Relaxed structures from a DFT study of Al on Ta's site in a stack of monoclinic HfO2(001) between TaN(001) electrodes

They can include metastable forms and reference structures, such as a clean host or a free molecule. Learned potentials proposed many of the starting structures, and made any amorphous part.

A periodic cell (AlHf60N65O120Ta64), relaxed in r2SCAN:
310
Lattice="11.465 0 0 0.1213 11.555 0 -0.4724 -0.1275 27.6599" pbc="T T T"
Ta 8.725 2.396 0.044
N 1.007 5.086 0.012
Ta 5.247 8.337 0.044
Ta 2.746 10.3 0.01
N 9.116 11.498 0.043
Ta 11.083 0.252 0.104
Ta 1.753 3.145 0.08
Ta 5.903 3.798 0.128
Ta 10.218 4.698 0.121
Ta 7.724 6.757 0.085
Ta 0.896 7.222 0.129
Ta 9.39 9.127 0.11
N 0.252 9.831 0.085
N 8.066 4.476 0.182
Ta 3.195 5.779 0.196
N 2.976 7.994 0.24
Ta 6.179 1.718 1.974
Ta 10.636 2.75 2.023
Ta 4.597 10.768 1.952
N 11.334 0.648 2.136
Ta 5.792 6.473 2.082
Ta 10.007 7.287 2.061
Ta 7.28 8.865 2.135
N 2.425 10.105 2.143
N 6.907 11.113 2.095
Ta 2.117 0.791 2.164
N 8.415 2.055 2.174
N 1.427 3.059 2.167
Ta 3.602 3.744 2.182
N 5.977 4.025 2.248
N 10.382 5.04 2.225
Ta 1.103 5.354 2.173
N 3.849 5.891 2.235
N 4.997 8.578 2.181
Ta 0.188 9.945 2.224
Ta 9.318 11.543 2.172
N 4.089 1.469 2.291
N 7.971 6.616 2.261
N 0.649 7.723 2.293
Ta 2.785 7.739 2.287
N 9.477 9.412 2.29
Ta 8.214 4.302 2.37
N 4.618 10.631 4.116
Ta 11.155 0.373 4.265
N 1.831 1.037 4.317
N 6.323 1.766 4.342
Ta 8.528 2.245 4.342
N 10.801 2.589 4.31
Ta 1.717 3.216 4.298
Ta 6.207 3.935 4.348
Ta 10.155 4.604 4.298
N 0.845 5.188 4.31
Ta 3.221 5.717 4.305
N 9.99 7.293 4.313
Ta 5.286 8.454 4.329
N 7.48 9.216 4.267
Ta 2.501 10.444 4.304
N 8.88 0.072 4.394
N 3.895 3.539 4.353
N 8.054 5.023 4.383
N 5.55 6.26 4.369
Ta 7.687 7.022 4.399
N 2.984 8.05 4.426
Ta 9.734 9.556 4.429
N 0.466 9.651 4.363
Ta 6.703 11.13 4.422
Ta 4.12 1.265 4.494
Ta 0.811 7.376 4.496
Ta 8.205 4.258 6.343
N 10.326 4.937 6.37
N 3.505 5.678 6.433
N 4.926 8.553 6.433
Ta 7.214 8.876 6.412
Ta 4.762 10.738 6.36
N 11.302 0.753 6.485
Ta 2.207 1.045 6.478
N 8.633 2.087 6.543
N 1.431 3.136 6.45
N 5.976 4.093 6.543
Ta 1.264 5.298 6.46
N 7.884 6.72 6.502
Ta 10.265 7.036 6.479
N 0.683 8.074 6.537
N 9.474 9.232 6.493
Ta 0.183 10.083 6.474
N 2.49 10.341 6.539
N 7.022 11.173 6.53
Ta 10.636 2.784 6.604
Ta 3.799 3.428 6.555
Ta 5.635 6.4 6.638
Ta 2.808 7.834 6.621
Ta 9.264 11.509 6.64
Ta 6.458 1.869 6.722
N 4.367 1.301 6.846
N 8.238 4.519 8.488
Ta 10.402 4.992 8.517
Ta 0.659 7.272 8.548
Ta 5.304 8.371 8.529
N 4.957 10.519 8.461
Ta 11.138 0.559 8.623
Ta 2.056 3.156 8.593
N 3.98 3.775 8.64
Ta 3.288 5.961 8.592
Ta 7.659 6.726 8.63
N 9.914 7.155 8.592
N 7.398 8.884 8.581
Ta 9.583 9.396 8.579
N 0.116 9.735 8.636
Ta 7.117 11.153 8.644
N 2.311 1.014 8.711
Ta 8.439 2.187 8.746
Ta 6.12 3.826 8.712
N 1.224 5.153 8.747
Ta 2.006 10.499 8.656
Al 4.377 0.733 8.828
N 10.654 2.788 8.765
N 2.755 8.231 8.795
N 9.11 0.082 8.933
N 6.184 1.61 8.946
N 5.552 6.103 8.922
O 10.183 5.085 10.539
O 4.228 0.126 10.643
O 5.168 8.271 10.605
O 0.097 1.353 10.694
O 2.529 3.079 10.684
O 0.498 7.416 10.677
O 9.521 8.908 10.652
O 1.794 10.198 10.684
O 6.937 10.695 10.663
O 6.34 4.189 10.796
O 3.286 6.184 10.778
O 7.712 6.705 10.826
Hf 2.361 8.156 10.834
Hf 10.528 3.132 11.028
Hf 5.762 6.186 11.106
Hf 9.991 6.964 11.46
Hf 3.41 1.595 11.643
Hf 5.154 10.031 11.598
Hf 7.2 2.56 11.692
Hf 8.465 10.084 11.827
Hf 0.537 11.342 11.873
Hf 2.554 4.684 11.959
O 5.231 2.14 12.221
O 0.568 4.296 12.23
O 9.988 11.278 12.159
O 3.419 9.054 12.325
O 9.194 2.776 12.614
O 2.179 0.462 12.782
O 4.49 4.978 12.769
O 6.742 9.628 12.935
O 7.559 0.619 13.008
O 9.746 5.489 13.098
O 5.685 7.153 13.061
O 2.984 2.941 13.249
O 9.05 8.372 13.16
O 0.858 9.722 13.174
O 4.644 10.937 13.433
O 6.926 3.63 13.477
O 2.211 6.012 13.507
O -0.049 1.177 13.573
Hf 0.17 5.535 13.928
Hf 9.414 0.919 13.957
Hf 4.943 3.263 14.037
Hf 2.747 10.099 14.001
Hf 7.222 7.875 14.114
Hf 8.648 4.271 14.339
Hf 4.087 6.497 14.328
Hf 10.928 8.748 14.3
Hf 6.395 11.25 14.442
Hf 1.617 1.893 14.483
O 9.884 10.582 14.68
O 7.734 6.058 14.808
O 3.275 8.347 14.83
O 5.457 1.511 14.92
O 0.773 3.709 14.854
O 9.495 2.54 15.334
O 0.373 7.149 15.335
O 2.596 0.22 15.4
O 4.982 4.87 15.381
O 7.247 9.497 15.414
O 7.961 0.486 15.67
O 10.28 5.075 15.658
O 5.75 7.41 15.7
O 1.223 9.676 15.668
O 3.424 2.787 15.761
O 9.779 8.446 16.1
O 7.523 3.896 16.198
O 2.991 6.176 16.166
O 5.266 10.83 16.195
O 0.644 1.587 16.297
Hf 11.188 3.404 16.629
Hf 6.622 5.695 16.632
Hf 2.076 7.991 16.574
Hf 8.974 10.319 16.573
Hf 4.286 1.114 16.672
Hf 8.005 2.117 17.038
Hf 10.344 6.706 16.995
Hf 5.794 9.045 17.043
Hf 1.273 11.295 17.024
Hf 3.452 4.425 17.066
O 10.71 11.056 17.329
O 8.349 6.363 17.437
O 6.029 1.722 17.535
O 1.462 4.067 17.479
O 3.798 8.679 17.45
O 0.771 6.983 17.949
O 3.013 0.061 18.023
O 9.899 2.359 18.011
O 5.354 4.682 18.039
O 7.682 9.308 17.958
O 1.521 9.44 18.237
O 8.318 0.219 18.255
O 10.644 4.813 18.285
O 6.097 7.137 18.34
O 3.769 2.534 18.387
O 9.977 7.681 18.831
O 0.763 0.762 18.928
O 7.653 3.153 18.897
O 3.086 5.469 18.875
O 5.419 10.116 18.853
Hf 10.221 0.474 19.207
Hf 7.987 7.397 19.248
Hf 3.415 9.742 19.21
Hf 5.651 2.819 19.333
Hf 1.071 5.13 19.27
Hf 0.256 8.403 19.592
Hf 7.15 10.807 19.604
Hf 2.471 1.547 19.728
Hf 9.408 3.798 19.679
Hf 4.825 6.098 19.715
O 10.607 10.113 19.837
O 8.492 5.606 20.117
O 3.982 7.949 20.092
O 6.22 1.09 20.224
O 1.569 3.375 20.186
O 1.171 6.767 20.547
O 7.982 9.101 20.494
O 3.516 11.404 20.619
O 10.288 2.108 20.657
O 5.723 4.431 20.701
O 1.95 9.325 20.766
O 8.719 0.075 20.855
O 10.999 4.695 20.908
O 6.537 6.962 21.022
O 4.198 2.415 21.067
O 3.652 5.742 21.504
O 10.655 8.068 21.493
O 6.098 10.518 21.486
O 1.477 1.258 21.551
O 8.291 3.418 21.631
Hf 9.685 9.823 21.733
Hf 2.758 7.59 21.792
Hf 0.427 3.014 21.932
Hf 7.426 5.229 21.922
Hf 5.12 0.785 22.032
Hf 2.111 10.932 22.147
Hf 6.431 8.71 22.166
O 0.027 10.738 22.202
Hf 8.724 1.539 22.265
Hf 10.881 6.25 22.424
Hf 4.246 4.104 22.49
O 4.514 8.153 22.769
O 2.27 3.372 23.032
O 8.919 5.983 23.016
O 8.292 8.87 22.986
O 6.846 1.342 23.074
O 1.503 6.622 23.186
O 3.969 11.204 23.235
O 5.949 5.033 23.305
O 2.282 9.071 23.282
O 10.441 1.967 23.353
O -0.022 4.442 23.396
O 9.174 11.232 23.43
O 4.569 2.22 23.713
O 1.538 0.378 24.057
O 6.139 9.433 24.095
Hf -0.282 11.391 24.137
O 3.612 5.037 24.333
O 10.84 7.075 24.294
Hf 4.089 9.376 24.449
Hf 1.618 4.931 24.526
Hf 2.747 1.802 24.656
O -0.244 9.588 24.707
Hf 7.933 10.09 24.656
Hf 1.093 8.176 24.79
Hf 6.125 1.871 25.202
Hf 5.302 5.8 25.329
Hf 9.199 6.681 25.364
O 8.19 2.298 25.536
Hf 10.162 2.742 25.455
O 1.283 3.048 25.499
O 6.625 -0.118 25.566
O 7.204 6.422 25.578
O 4.529 7.746 25.571
O 9.809 4.728 25.664
O 8.893 8.757 25.68
O 2.407 9.525 25.692
O 10.509 0.669 25.795
O 5.696 3.816 25.75
O 1.562 6.431 25.889
N 4.356 10.453 27.306
N 6.062 1.658 27.437
Ta 3.794 1.162 27.546
N 10.489 2.525 27.52
N 5.057 5.965 27.545
N 9.55 6.836 27.498
N 6.793 8.855 27.503
N 1.517 0.717 27.623
N 3.34 3.424 27.634
Ta 6.304 11.079 27.616

A periodic cell (AlHf60N65O120Ta64), relaxed in r2SCAN:
310
Lattice="11.465 0 0 0.1213 11.555 0 -0.4724 -0.1275 27.6599" pbc="T T T"
Ta 8.766 2.435 0.017
Ta 5.287 8.296 0.025
Ta 2.756 10.24 -0.002
N 9.156 11.48 0.047
Ta 11.153 0.131 0.076
Ta 1.753 3.04 0.082
Ta 5.871 3.829 0.097
Ta 10.293 4.717 0.129
N 0.98 5.186 0.122
Ta 7.684 6.719 0.086
Ta 0.894 7.494 0.102
Ta 9.425 9.161 0.13
N 8.093 4.47 0.174
Ta 3.08 5.862 0.182
N 3.07 8.043 0.169
Ta 6.194 1.668 1.961
Ta 10.651 2.731 2.037
Ta 4.576 10.765 1.968
N 11.339 0.565 2.11
Ta 2.124 0.79 2.056
N 8.417 2.053 2.13
Ta 3.566 3.758 2.142
Ta 5.779 6.419 2.059
Ta 9.963 7.299 2.067
Ta 0.154 9.788 2.143
N 6.88 11.085 2.126
Ta 9.194 0 2.179
N 4.086 1.495 2.248
N 1.428 3.024 2.201
N 5.985 3.998 2.211
N 10.402 5.012 2.242
Ta 1.158 5.316 2.241
N 3.83 5.879 2.219
N 7.956 6.607 2.248
Ta 2.747 7.765 2.212
N 5.018 8.562 2.17
Ta 7.287 8.816 2.195
N 2.388 10.085 2.172
N 0.591 7.577 2.307
N 9.395 9.43 2.324
Ta 8.227 4.27 2.352
N 6.358 1.761 4.226
N 4.609 10.619 4.154
Ta 11.085 0.348 4.265
N 1.845 0.924 4.277
Ta 8.53 2.23 4.319
N 3.851 3.605 4.316
Ta 6.191 3.919 4.336
Ta 10.16 4.571 4.302
N 8.053 5.004 4.344
N 0.912 5.101 4.341
Ta 3.195 5.752 4.275
N 9.966 7.263 4.334
Ta 5.251 8.399 4.322
N 7.394 9.221 4.306
N 0.437 9.666 4.295
N 8.817 0.058 4.389
Ta 4.153 1.331 4.409
N 10.799 2.568 4.359
Ta 1.73 3.04 4.356
N 5.536 6.234 4.354
Ta 7.676 6.999 4.382
N 2.96 8.028 4.394
Ta 9.692 9.551 4.415
Ta 2.52 10.42 4.356
Ta 6.662 11.166 4.45
Ta 0.807 7.369 4.494
Ta 8.199 4.236 6.291
N 10.336 4.916 6.407
Ta 1.219 5.308 6.433
N 3.441 5.633 6.432
N 4.88 8.571 6.408
Ta 7.134 8.816 6.417
Ta 0.095 10.076 6.422
Ta 4.69 10.809 6.395
N 11.334 0.712 6.523
Ta 2.206 0.953 6.487
N 8.448 2.066 6.487
N 1.523 3.122 6.488
Ta 3.84 3.339 6.52
N 5.977 4.057 6.507
N 7.88 6.693 6.496
Ta 10.251 7.022 6.478
N 0.627 8.077 6.538
N 9.417 9.253 6.485
N 2.442 10.238 6.494
N 6.975 11.133 6.55
Ta 9.079 -0.01 6.624
Ta 6.199 1.771 6.585
Ta 5.599 6.366 6.614
Ta 2.775 7.841 6.601
Ta 10.616 2.72 6.668
N 4.238 1.266 7.299
N 8.099 4.494 8.485
Ta 0.662 7.187 8.521
Ta 5.252 8.346 8.514
N 4.876 10.443 8.502
Ta 1.951 3.256 8.605
N 3.94 3.765 8.645
Ta 5.975 3.821 8.64
Ta 10.142 4.791 8.564
Ta 3.349 5.981 8.588
Ta 7.642 6.728 8.599
N 9.896 7.077 8.565
N 7.316 8.85 8.616
Ta 9.466 9.409 8.568
N 0.019 9.895 8.606
Ta 1.936 10.222 8.566
Ta 7.135 11.072 8.648
Ta 11.025 0.71 8.661
N 2.005 0.786 8.678
Ta 8.716 2.33 8.716
N 1.266 5.184 8.689
N 6.556 1.791 8.797
N 11.016 2.859 8.848
N 2.717 8.225 8.839
N 9.033 0.148 8.912
Al 3.98 0.492 8.941
N 5.563 6.116 8.931
O 10.205 5.07 10.559
O 5.201 8.236 10.62
O 9.484 8.876 10.635
O 4.129 0.103 10.694
O 0.054 1.252 10.741
O 2.494 3.025 10.691
O 6.364 4.134 10.743
O 0.44 7.365 10.655
O 1.646 10.148 10.651
O 6.894 10.761 10.681
O 3.245 6.179 10.766
O 7.723 6.664 10.84
Hf 2.27 8.139 10.883
Hf 10.552 3.093 11.046
Hf 5.787 6.158 11.113
Hf 9.97 6.941 11.461
Hf 5.146 9.989 11.597
Hf 3.408 1.609 11.717
Hf 7.234 2.559 11.712
Hf 8.45 10.076 11.796
Hf 0.527 11.302 11.947
Hf 2.563 4.681 11.957
O 5.249 2.133 12.226
O 0.596 4.319 12.248
O 9.976 11.232 12.206
O 3.383 9.072 12.304
O 9.209 2.763 12.647
O 4.513 4.967 12.745
O 2.174 0.449 12.821
O 6.743 9.615 12.921
O 7.56 0.63 13.016
O 9.758 5.483 13.108
O 5.693 7.146 13.064
O 9.051 8.379 13.167
O 0.878 9.674 13.204
O 2.993 2.952 13.281
O 4.651 10.917 13.438
O 6.942 3.637 13.459
O 2.236 6.022 13.495
O -0.051 1.169 13.615
Hf 0.185 5.541 13.929
Hf 9.409 0.913 13.984
Hf 4.963 3.27 14.048
Hf 2.762 10.101 14.03
Hf 7.23 7.876 14.118
Hf 4.102 6.499 14.327
Hf 10.915 8.735 14.307
Hf 8.667 4.27 14.353
Hf 6.399 11.249 14.44
Hf 1.615 1.897 14.515
O 9.909 10.585 14.712
O 7.744 6.059 14.807
O 3.301 8.346 14.829
O 5.464 1.512 14.917
O 0.782 3.717 14.869
O 0.385 7.155 15.339
O 2.608 0.23 15.417
O 9.505 2.541 15.357
O 4.996 4.878 15.374
O 7.256 9.504 15.411
O 7.967 0.49 15.675
O 10.287 5.081 15.663
O 5.764 7.415 15.704
O 1.254 9.685 15.684
O 3.44 2.795 15.774
O 9.783 8.447 16.11
O 7.523 3.898 16.192
O 3.002 6.181 16.162
O 5.276 10.838 16.196
O 0.66 1.601 16.325
Hf 11.197 3.417 16.646
Hf 6.635 5.704 16.637
Hf 2.092 7.997 16.581
Hf 8.989 10.329 16.586
Hf 4.299 1.122 16.682
Hf 8.017 2.126 17.049
Hf 10.354 6.711 17.005
Hf 5.808 9.054 17.047
Hf 1.286 11.301 17.042
Hf 3.461 4.436 17.072
O 10.723 11.07 17.341
O 8.359 6.37 17.443
O 6.04 1.734 17.538
O 1.473 4.081 17.488
O 3.81 8.692 17.451
O 0.782 6.998 17.949
O 3.026 0.077 18.029
O 9.911 2.374 18.026
O 5.363 4.697 18.035
O 7.694 9.318 17.962
O 1.535 9.453 18.241
O 8.33 0.235 18.259
O 10.654 4.83 18.288
O 6.107 7.152 18.341
O 3.783 2.552 18.394
O 9.99 7.689 18.838
O 0.777 0.773 18.947
O 7.663 3.174 18.894
O 3.097 5.489 18.873
O 5.434 10.132 18.853
Hf 10.234 0.495 19.221
Hf 3.429 9.764 19.213
Hf 5.662 2.84 19.338
Hf 1.081 5.156 19.276
Hf 7.996 7.417 19.254
Hf 0.267 8.425 19.596
Hf 7.162 10.826 19.611
Hf 2.481 1.576 19.735
Hf 9.416 3.82 19.688
Hf 4.832 6.119 19.717
O 10.61 10.129 19.835
O 8.496 5.625 20.119
O 3.992 7.969 20.089
O 6.229 1.111 20.225
O 1.584 3.407 20.193
O 1.194 6.795 20.54
O 8.001 9.121 20.499
O 3.533 11.434 20.614
O 10.301 2.135 20.667
O 5.729 4.456 20.693
O 1.964 9.357 20.759
O 8.731 0.103 20.857
O 11.006 4.726 20.903
O 6.547 6.987 21.02
O 4.21 2.443 21.075
O 3.655 5.763 21.507
O 10.685 8.102 21.499
O 6.117 10.541 21.485
O 1.509 1.303 21.561
O 8.295 3.442 21.627
Hf 9.714 9.856 21.742
Hf 2.768 7.616 21.787
Hf 0.439 3.052 21.94
Hf 7.417 5.248 21.92
Hf 5.128 0.809 22.036
Hf 2.134 10.967 22.14
Hf 6.459 8.735 22.169
O 0.047 10.809 22.172
Hf 8.737 1.569 22.271
Hf 10.856 6.278 22.433
Hf 4.233 4.124 22.504
O 4.534 8.17 22.76
O 8.909 6.006 23.003
O 8.322 8.906 22.988
O 6.85 1.372 23.075
O 2.266 3.414 23.056
O 1.506 6.672 23.195
O 4 11.197 23.212
O 5.936 5.052 23.301
O 2.296 9.108 23.256
O 10.461 2.005 23.356
O -0.01 4.492 23.384
O 9.188 11.282 23.424
O 4.556 2.235 23.724
Hf -0.381 -0.09 24.113
O 1.572 0.427 24.058
O 6.167 9.464 24.09
O 10.824 7.106 24.293
O 3.596 5.069 24.361
Hf 4.111 9.397 24.422
Hf 1.598 5.005 24.547
O -0.279 9.628 24.602
Hf 2.725 1.877 24.696
Hf 1.079 8.246 24.749
Hf 7.962 10.127 24.654
Hf 6.136 1.885 25.198
Hf 5.312 5.819 25.328
Hf 9.218 6.705 25.415
O 8.207 2.315 25.525
Hf 10.196 2.761 25.497
O 1.226 3.108 25.509
O 6.646 -0.101 25.577
O 7.225 6.417 25.579
O 4.576 7.779 25.563
O 2.434 9.567 25.647
O 5.717 3.83 25.73
O 9.864 4.761 25.675
O 8.878 8.786 25.707
O 10.523 0.669 25.8
O 1.49 6.52 25.906
N 6.071 1.699 27.435
N 4.378 10.463 27.36
N 1.512 0.684 27.532
Ta 3.799 1.199 27.55
N 5.025 5.932 27.52
N 9.514 6.853 27.542
N 10.527 2.495 27.561
N 3.326 3.47 27.61
N 6.83 8.832 27.6
N -0.13 9.571 27.595
Ta 6.32 11.131 27.643

A periodic cell (AlHf60N65O120Ta64), relaxed in r2SCAN:
310
Lattice="11.465 0 0 0.1213 11.555 0 -0.4724 -0.1275 27.6599" pbc="T T T"
Ta 8.796 2.443 0.019
Ta 5.305 8.304 0.036
Ta 2.786 10.239 0.024
N 9.166 11.457 0.026
Ta 11.188 0.127 0.089
Ta 1.796 3.04 0.071
Ta 5.897 3.842 0.085
Ta 10.326 4.722 0.114
N 1.018 5.189 0.109
Ta 7.733 6.729 0.066
Ta 0.942 7.51 0.118
Ta 9.402 9.14 0.097
N 8.128 4.478 0.164
Ta 3.119 5.86 0.172
N 3.113 8.045 0.178
Ta 6.221 1.655 1.973
Ta 10.691 2.721 2.031
Ta 9.969 7.279 2.037
Ta 4.631 10.741 2.032
N 11.395 0.55 2.135
Ta 2.183 0.774 2.079
N 8.457 2.036 2.126
Ta 3.61 3.743 2.128
Ta 5.808 6.457 2.052
Ta 0.203 9.797 2.128
Ta 9.368 11.523 2.147
N 1.476 3.001 2.177
N 6.022 3.985 2.188
N 10.428 5.003 2.226
Ta 1.185 5.29 2.232
N 3.876 5.875 2.211
N 7.981 6.567 2.222
Ta 2.763 7.738 2.215
N 5.057 8.571 2.205
Ta 7.342 8.829 2.173
N 2.452 10.069 2.176
N 6.939 11.075 2.156
N 4.135 1.448 2.284
Ta 8.256 4.271 2.34
N 0.6 7.564 2.297
N 9.483 9.409 2.307
N 8.89 0.082 4.327
Ta 11.174 0.352 4.278
N 1.942 0.948 4.289
N 6.406 1.747 4.27
Ta 8.583 2.232 4.288
N 10.88 2.56 4.29
Ta 1.731 3.112 4.338
N 3.903 3.568 4.28
Ta 6.226 3.923 4.324
Ta 10.191 4.582 4.288
N 8.097 4.992 4.345
N 0.914 5.122 4.348
Ta 3.204 5.71 4.259
N 5.568 6.237 4.34
N 9.977 7.27 4.293
N 7.475 9.199 4.291
N 0.469 9.677 4.291
Ta 2.545 10.391 4.33
N 4.671 10.644 4.297
Ta 7.694 6.992 4.357
N 2.976 7.996 4.387
Ta 5.29 8.435 4.379
Ta 9.725 9.536 4.436
Ta 0.796 7.33 4.477
Ta 6.738 11.132 4.454
Ta 4.196 1.342 4.551
Ta 8.208 4.221 6.309
N -0.09 0.702 6.423
N 10.308 4.911 6.364
N 3.466 5.659 6.4
Ta 7.146 8.814 6.4
Ta 0.131 9.999 6.443
N 2.424 10.192 6.433
Ta 2.159 0.932 6.53
N 8.613 2.067 6.517
Ta 10.677 2.756 6.547
N 1.469 3.131 6.467
Ta 3.809 3.464 6.494
N 5.987 4.089 6.465
Ta 1.189 5.285 6.491
N 7.881 6.676 6.467
Ta 10.178 7.018 6.458
N 0.633 7.986 6.507
N 4.904 8.524 6.459
N 9.431 9.21 6.508
N 7.117 11.082 6.549
Ta 9.316 11.482 6.531
Ta 6.381 1.782 6.565
Ta 5.631 6.316 6.613
Ta 2.763 7.802 6.607
Ta 4.678 10.829 6.596
N 5.339 0.834 7.991
Ta 11.145 0.514 8.549
N 8.213 4.469 8.476
Ta 10.449 4.962 8.517
Ta 0.537 7.241 8.545
N 7.281 8.839 8.546
Ta 2.095 3 8.557
N 3.96 3.749 8.597
Ta 6.022 4.207 8.601
Ta 3.151 5.896 8.562
Ta 7.632 6.574 8.604
N 9.81 7.082 8.604
Ta 5.277 8.344 8.565
Ta 9.563 9.267 8.575
N 0.044 9.655 8.614
Ta 2.029 10.251 8.558
N 2.082 0.862 8.73
Ta 8.444 2.276 8.74
N 10.692 2.742 8.7
N 4.231 10.131 8.654
Ta 7.128 11.313 8.732
N 9.214 11.504 8.743
N 1.181 5.072 8.762
N 2.545 8.054 8.819
N 5.39 6.257 8.946
Al 3.941 0.394 8.997
N 7.144 1.405 9.978
O 10.17 5.048 10.529
O -0.022 1.231 10.645
O 5.106 8.196 10.645
O 9.433 8.874 10.64
O 1.685 10.14 10.638
O 6.875 10.48 10.621
O 4.237 0.14 10.734
O 2.536 2.998 10.697
O 6.266 4.218 10.694
O 0.391 7.38 10.669
O 3.179 6.145 10.757
O 7.676 6.651 10.835
Hf 2.246 8.111 10.882
Hf 10.519 3.082 10.998
Hf 5.724 6.176 11.17
Hf 9.911 6.913 11.455
Hf 7.243 2.579 11.596
Hf 5.106 9.966 11.613
Hf 3.451 1.609 11.758
Hf 8.403 10.062 11.863
Hf 0.521 11.315 11.901
Hf 2.521 4.651 11.958
O 0.552 4.296 12.234
O 9.982 11.203 12.187
O 5.244 2.205 12.273
O 3.352 9.045 12.326
O 9.2 2.696 12.578
O 2.157 0.448 12.803
O 4.469 4.993 12.763
O 7.566 0.512 13.026
O 6.675 9.592 12.964
O 9.716 5.464 13.093
O 5.672 7.137 13.094
O 9.01 8.383 13.181
O 0.848 9.69 13.184
O 2.971 2.957 13.3
O 4.612 10.938 13.44
O 6.922 3.671 13.521
O 2.19 6.016 13.492
O -0.062 1.174 13.573
Hf 0.147 5.54 13.923
Hf 9.394 0.909 13.955
Hf 2.728 10.106 14.023
Hf 4.982 3.284 14.055
Hf 7.2 7.879 14.153
Hf 4.053 6.495 14.338
Hf 10.898 8.745 14.303
Hf 8.622 4.273 14.362
Hf 6.372 11.248 14.448
Hf 1.59 1.9 14.501
O 9.898 10.591 14.715
O 7.739 6.074 14.845
O 3.271 8.352 14.839
O 5.448 1.514 14.933
O 0.758 3.72 14.864
O 9.48 2.548 15.336
O 0.364 7.163 15.336
O 2.582 0.237 15.416
O 4.971 4.9 15.402
O 7.243 9.515 15.434
O 7.95 0.497 15.683
O 10.275 5.094 15.668
O 5.742 7.429 15.726
O 1.224 9.693 15.679
O 3.42 2.8 15.794
O 9.768 8.457 16.113
O 7.517 3.913 16.232
O 2.963 6.183 16.168
O 5.247 10.838 16.21
O 0.625 1.602 16.311
Hf 11.179 3.425 16.637
Hf 2.069 8.007 16.581
Hf 8.974 10.34 16.585
Hf 4.284 1.132 16.685
Hf 6.617 5.715 16.654
Hf 8.002 2.127 17.047
Hf 10.339 6.721 17.004
Hf 1.268 11.313 17.035
Hf 3.447 4.439 17.075
Hf 5.792 9.065 17.059
O 10.708 11.077 17.349
O 1.456 4.081 17.493
O 8.347 6.383 17.458
O 3.792 8.696 17.459
O 6.026 1.74 17.55
O 3.007 0.084 18.033
O 9.897 2.38 18.022
O 0.767 7.004 17.957
O 7.681 9.327 17.977
O 5.349 4.701 18.056
O 1.517 9.463 18.241
O 8.318 0.243 18.268
O 10.639 4.836 18.291
O 3.772 2.559 18.406
O 6.096 7.157 18.354
O 9.98 7.702 18.845
O 0.764 0.793 18.943
O 7.654 3.173 18.913
O 3.083 5.498 18.88
O 5.421 10.14 18.866
Hf 10.223 0.505 19.218
Hf 3.415 9.772 19.209
Hf 5.655 2.846 19.345
Hf 1.068 5.162 19.273
Hf 7.988 7.426 19.259
Hf 0.255 8.434 19.596
Hf 7.154 10.832 19.614
Hf 2.471 1.582 19.732
Hf 9.407 3.826 19.686
Hf 4.824 6.119 19.72
O 10.605 10.141 19.842
O 8.494 5.632 20.129
O 3.984 7.973 20.089
O 6.224 1.117 20.234
O 1.581 3.417 20.2
O 7.996 9.132 20.51
O 1.173 6.799 20.557
O 3.527 11.444 20.618
O 10.296 2.145 20.672
O 5.728 4.463 20.711
O 1.96 9.365 20.761
O 8.726 0.114 20.866
O 10.999 4.731 20.906
O 6.548 6.996 21.028
O 4.208 2.452 21.084
O 3.649 5.768 21.513
O 10.677 8.116 21.505
O 6.111 10.548 21.492
O 1.5 1.309 21.563
O 8.294 3.451 21.645
Hf 9.708 9.869 21.745
Hf 2.771 7.624 21.779
Hf 0.44 3.06 21.937
Hf 7.43 5.262 21.928
Hf 5.131 0.818 22.037
Hf 2.135 10.978 22.139
Hf 6.468 8.744 22.169
O 0.049 10.806 22.181
Hf 8.742 1.579 22.277
Hf 10.885 6.29 22.418
Hf 4.243 4.133 22.502
O 4.538 8.176 22.759
O 8.93 6.016 23.017
O 8.322 8.919 22.997
O 6.855 1.375 23.086
O 2.278 3.411 23.069
O 1.524 6.679 23.199
O 3.998 11.212 23.22
O 5.941 5.074 23.306
O 2.304 9.117 23.256
O 10.47 2.01 23.36
O 0.011 4.504 23.381
O 9.192 11.288 23.439
O 4.573 2.249 23.726
Hf -0.375 -0.085 24.115
O 1.577 0.437 24.061
O 6.17 9.478 24.091
O 10.853 7.121 24.287
O 3.604 5.074 24.37
Hf 4.125 9.399 24.411
Hf 1.608 5.015 24.555
O -0.252 9.639 24.629
Hf 2.74 1.886 24.685
Hf 1.105 8.262 24.738
Hf 7.963 10.136 24.667
Hf 6.152 1.893 25.19
Hf 5.324 5.832 25.315
Hf 9.235 6.692 25.374
O 8.229 2.31 25.529
Hf 10.22 2.755 25.495
O 1.237 3.108 25.511
O 6.629 -0.091 25.585
O 7.241 6.419 25.568
O 4.593 7.787 25.562
O 5.747 3.843 25.727
O 9.896 4.759 25.661
O 8.893 8.772 25.68
O 2.463 9.578 25.665
O 10.549 0.669 25.81
O 1.517 6.552 25.904
N 4.384 10.514 27.442
N 6.108 1.717 27.453
N 5.07 5.949 27.518
N 9.553 6.847 27.512
N 1.562 0.696 27.555
Ta 3.837 1.246 27.555
N 10.562 2.499 27.555
N 3.366 3.494 27.582
N 6.822 8.843 27.557
N -0.09 9.544 27.59
Ta 6.36 11.145 27.657
